Relaxed structures: K6O2Se

In K6O2Se, every Se atom was replaced by S or Te. Each began in the structure of K6O2Se, and the atoms and the lattice relaxed within its symmetry.

K6O2Se (P-31m), relaxed in LDA (VASP):
{"group": "P-31m", "cell": {"a": 6.758, "c": 6.7}, "sites": [["K", "6k", 0, 0.3822, 0.2105], ["O", "2c", "1/3", "2/3", 0], ["Se", "1b", 0, 0, 0.5]]}

K6O2S (P-31m), relaxed in r2SCAN (our DFT code):
{"group": "P-31m", "cell": {"a": 6.929, "c": 6.635}, "sites": [["K", "6k", 0, 0.3716, 0.2119], ["O", "2c", "1/3", "2/3", 0], ["S", "1b", 0, 0, 0.5]]}

K6O2Te (P-31m), relaxed in PBEsol (our DFT code):
{"group": "P-31m", "cell": {"a": 6.963, "c": 7.202}, "sites": [["K", "6k", 0, 0.3953, 0.2008], ["O", "2c", "1/3", "2/3", 0], ["Te", "1b", 0, 0, 0.5]]}

K6O2Te (P-31m), relaxed in r2SCAN (our DFT code):
{"group": "P-31m", "cell": {"a": 7.011, "c": 7.276}, "sites": [["K", "6k", 0, 0.3985, 0.2009], ["O", "2c", "1/3", "2/3", 0], ["Te", "1b", 0, 0, 0.5]]}

K6O2Te (P-31m), relaxed in LDA (VASP):
{"group": "P-31m", "cell": {"a": 6.813, "c": 7.051}, "sites": [["K", "6k", 0, 0.4004, 0.2046], ["O", "2c", "1/3", "2/3", 0], ["Te", "1b", 0, 0, 0.5]]}

K6O2Te (P-31m), held on the lattice of K6O2Se, relaxed in HSE06 (our DFT code):
{"group": "P-31m", "cell": {"a": 6.974, "c": 6.903}, "sites": [["K", "6k", 0, 0.3989, 0.207], ["O", "2c", "1/3", "2/3", 0], ["Te", "1b", 0, 0, 0.5]]}

K6O2Te (P-31m), held on the lattice of K6O2Se, relaxed in PBEsol (our DFT code):
{"group": "P-31m", "cell": {"a": 6.9, "c": 6.837}, "sites": [["K", "6k", 0, 0.4009, 0.2094], ["O", "2c", "1/3", "2/3", 0], ["Te", "1b", 0, 0, 0.5]]}

K6O2Te (P-31m), held on the lattice of K6O2Se, relaxed in r2SCAN (our DFT code):
{"group": "P-31m", "cell": {"a": 6.952, "c": 6.891}, "sites": [["K", "6k", 0, 0.405, 0.2101], ["O", "2c", "1/3", "2/3", 0], ["Te", "1b", 0, 0, 0.5]]}
